Relaxed structures: P6/mmm AlB2(10-11) on I4/mmm SnF4(001)

4 cells of AlB2(10-11) on 3 of SnF4(001), with [1-210] along [110]; the film is strained by +3.5% and −3.8% in the plane and −0.6% along its normal. The learned potential PET-MAD placed the film on the substrate, for up to three pairs of terminations. DFT then relaxed up to 6 Å on each side of the interface, with the rest of the substrate held and the rest of the film rigid, and the same atoms of each slab alone.

The interface (24 Al, 48 B, 60 F and 15 Sn atoms), relaxed in r2SCAN+rVV10:
147
Lattice="4.0647 4.0647 0 -8.1294 4.0647 0 0 0 46.08" pbc="T T F"
F -4.076 4.065 6.929
F -0.011 4.065 6.929
F 4.053 4.065 6.929
F -0.002 2.03 8.791
F -6.101 4.061 8.792
Sn -4.068 4.061 8.806
F -2.037 4.061 8.792
Sn -0.004 4.061 8.806
F 2.028 4.061 8.792
Sn 4.061 4.061 8.806
F -4.066 6.095 8.791
F -0.002 6.095 8.791
F -0.004 0.003 10.696
F -4.069 4.067 10.696
F -0.004 4.067 10.696
F -2.034 2.034 10.829
F 2.03 2.034 10.829
F -2.034 6.099 10.829
F -4.065 2.032 12.721
Sn -2.032 2.032 12.721
F 0 2.032 12.721
Sn 2.032 2.032 12.721
F -6.097 4.065 12.721
F -2.032 4.065 12.721
F 2.032 4.065 12.721
F -4.065 6.097 12.721
Sn -2.032 6.097 12.721
F 0 0 14.624
F -2.032 2.032 14.621
F 2.032 2.032 14.621
F -4.065 4.065 14.624
F 0 4.065 14.624
F -2.032 6.097 14.621
Sn 0 0 16.524
F -4.065 2.032 16.524
F 0 2.032 16.524
F -6.097 4.065 16.524
Sn -4.065 4.065 16.524
F -2.032 4.065 16.524
Sn 0 4.065 16.524
F 2.032 4.065 16.524
F -4.065 6.097 16.524
F 0 0 18.424
F -2.032 2.032 18.427
F 2.032 2.032 18.427
F -4.065 4.065 18.424
F 0 4.065 18.424
F -2.032 6.097 18.427
F -4.065 2.032 20.327
Sn -2.032 2.032 20.327
F 0 2.032 20.327
Sn 2.032 2.032 20.327
F -6.097 4.065 20.327
F -2.032 4.065 20.327
F 2.032 4.065 20.327
F -4.065 6.097 20.327
Sn -2.032 6.097 20.327
F 0.008 3.886 22.122
F -2.162 2.04 22.244
F -2.021 6.045 22.242
F -5.966 6.091 22.208
F -0.126 0.306 22.278
F -4.073 3.749 23.399
Sn -0.37 4.643 23.882
Sn -0.36 0.468 24.155
F -4.082 6.556 24.192
F -6.483 4.768 24.285
F 1.802 4.133 24.397
F -0.555 2.375 24.569
Sn -4.575 4.759 24.938
F -2.824 4.654 25.727
F -5.263 3.118 25.912
F -0.02 0.08 26.17
F 0.559 5.453 26.548
F -5.498 5.763 26.478
Al -4.543 2.384 27.429
Al -0.027 0.064 27.989
Al -5.934 5.981 28.297
B -0.017 2.086 28.572
Al -1.981 3.958 28.64
B -4.188 4.127 28.583
B 2.028 4.067 28.605
B -2.229 6.179 28.553
B -1.495 1.502 29.104
B 0.545 3.531 29.129
B -5.677 3.572 29.115
B -3.664 5.604 29.13
B -2.373 2.351 30.409
B -0.335 4.389 30.412
B -6.475 4.385 30.467
B -4.449 6.413 30.467
Al -0.005 2.008 30.737
Al -4.146 4.055 30.743
Al -2.109 6.14 30.723
Al 1.992 4.092 30.752
B -1.751 3.765 31.096
B 0.27 5.804 31.096
B -3.812 7.819 31.144
B -5.84 5.785 31.156
B -0.554 0.519 32.443
B -4.616 2.55 32.427
B 1.474 2.552 32.441
B -2.59 4.591 32.408
Al -2.282 2.245 32.723
Al -6.354 4.266 32.748
Al -0.251 4.283 32.723
Al -4.326 6.304 32.746
B 0.032 1.963 33.089
B -4.033 3.996 33.089
B 2.064 3.996 33.089
B -2.001 6.028 33.089
B -0.743 2.737 34.426
B -4.807 4.769 34.426
B 1.29 4.769 34.426
B -2.775 6.802 34.426
Al -0.432 0.396 34.766
Al -4.497 2.429 34.766
Al 1.6 2.429 34.766
Al -2.465 4.461 34.766
B -2.165 2.129 35.107
B -6.23 4.161 35.107
B -0.133 4.161 35.107
B -4.197 6.193 35.107
B -2.97 2.935 36.423
B -7.035 4.967 36.423
B -0.937 4.967 36.423
B -5.002 6.999 36.423
Al -0.6 2.597 36.723
Al -4.665 4.63 36.723
Al 1.432 4.63 36.723
Al -2.633 6.662 36.723
B -0.337 0.304 37.069
B -4.402 2.336 37.069
B 1.695 2.336 37.069
B -2.37 4.368 37.069
B -1.127 1.089 38.428
B -5.191 3.121 38.428
B 0.906 3.121 38.428
B -3.159 5.153 38.428
Al -2.779 2.746 38.761
Al -6.844 4.779 38.761
Al -0.747 4.779 38.761
Al -4.812 6.811 38.761
B -0.575 2.571 38.927
B -4.64 4.603 38.927
B 1.457 4.603 38.927
B -2.608 6.635 38.927

The strained slab of P6/mmm AlB2(10-11) alone (24 Al and 48 B atoms), relaxed in r2SCAN+rVV10:
72
Lattice="4.0647 4.0647 0 -8.1294 4.0647 0 0 0 24" pbc="T T F"
B -0.13 2.11 6.809
Al -1.979 3.957 6.848
B -4.194 4.142 6.809
B 1.903 4.142 6.809
Al -6.043 5.99 6.848
Al 0.053 5.99 6.848
B -2.162 6.174 6.809
Al -4.011 8.022 6.848
B -1.595 1.541 7.346
B -5.659 3.574 7.346
B 0.437 3.574 7.346
B -3.627 5.606 7.346
B -2.423 2.373 8.672
B -6.488 4.405 8.672
B -0.391 4.405 8.672
B -4.456 6.438 8.672
Al -0.1 2.077 9.003
Al -4.165 4.109 9.003
Al 1.932 4.109 9.003
Al -2.132 6.142 9.003
B -1.813 3.794 9.35
B -5.878 5.827 9.35
B 0.219 5.827 9.35
B -3.845 7.859 9.35
B -0.599 0.547 10.662
B -4.664 2.58 10.662
B 1.433 2.58 10.662
B -2.632 4.612 10.662
Al -2.325 2.265 10.981
Al -6.39 4.298 10.981
Al -0.293 4.298 10.981
Al -4.357 6.33 10.981
B -0.012 1.983 11.322
B -4.077 4.015 11.322
B 2.02 4.015 11.322
B -2.044 6.048 11.322
B -0.786 2.756 12.659
B -4.851 4.789 12.659
B 1.246 4.789 12.659
B -2.819 6.821 12.659
Al -0.476 0.416 12.999
Al -4.541 2.448 12.999
Al 1.556 2.448 12.999
Al -2.508 4.481 12.999
B -2.209 2.148 13.34
B -6.273 4.181 13.34
B -0.176 4.181 13.34
B -4.241 6.213 13.34
B -3.014 2.954 14.656
B -7.078 4.987 14.656
B -0.981 4.987 14.656
B -5.046 7.019 14.656
Al -0.644 2.617 14.956
Al -4.709 4.649 14.956
Al 1.388 4.649 14.956
Al -2.676 6.682 14.956
B -0.381 0.323 15.302
B -4.446 2.356 15.302
B 1.651 2.356 15.302
B -2.413 4.388 15.302
B -1.171 1.108 16.662
B -5.235 3.141 16.662
B 0.862 3.141 16.662
B -3.203 5.173 16.662
Al -2.823 2.766 16.994
Al -6.888 4.798 16.994
Al -0.791 4.798 16.994
Al -4.855 6.831 16.994
B -0.619 2.59 17.16
B -4.684 4.622 17.16
B 1.413 4.622 17.16
B -2.651 6.655 17.16
